Relaxed crystal structures

InGaSnO5 (P2/m), relaxed in r2SCAN+rVV10:
{"group": "P2/m", "cell": {"a": 10.866, "b": 3.213, "c": 11.798, "beta": 99.03}, "sites": [["In", "2m", 0.3821, 0, 0.3301], ["In", "2n", 0.3034, 0.5, 0.0773], ["Ga", "2m", 0.4001, 0, 0.8484], ["Ga", "2n", 0.0848, 0.5, 0.2645], ["Sn", "1a", 0, 0, 0], ["Sn", "1c", 0, 0, 0.5], ["Sn", "2n", 0.3087, 0.5, 0.5929], ["O", "2m", 0.048, 0, 0.334], ["O", "2m", 0.1854, 0, 0.0275], ["O", "2m", 0.2996, 0, 0.7064], ["O", "2m", 0.3083, 0, 0.4844], ["O", "2m", 0.4277, 0, 0.1507], ["O", "2n", 0.0024, 0.5, 0.1157], ["O", "2n", 0.1153, 0.5, 0.5484], ["O", "2n", 0.2539, 0.5, 0.257], ["O", "2n", 0.372, 0.5, 0.9168], ["O", "2n", 0.4948, 0.5, 0.6359]]}
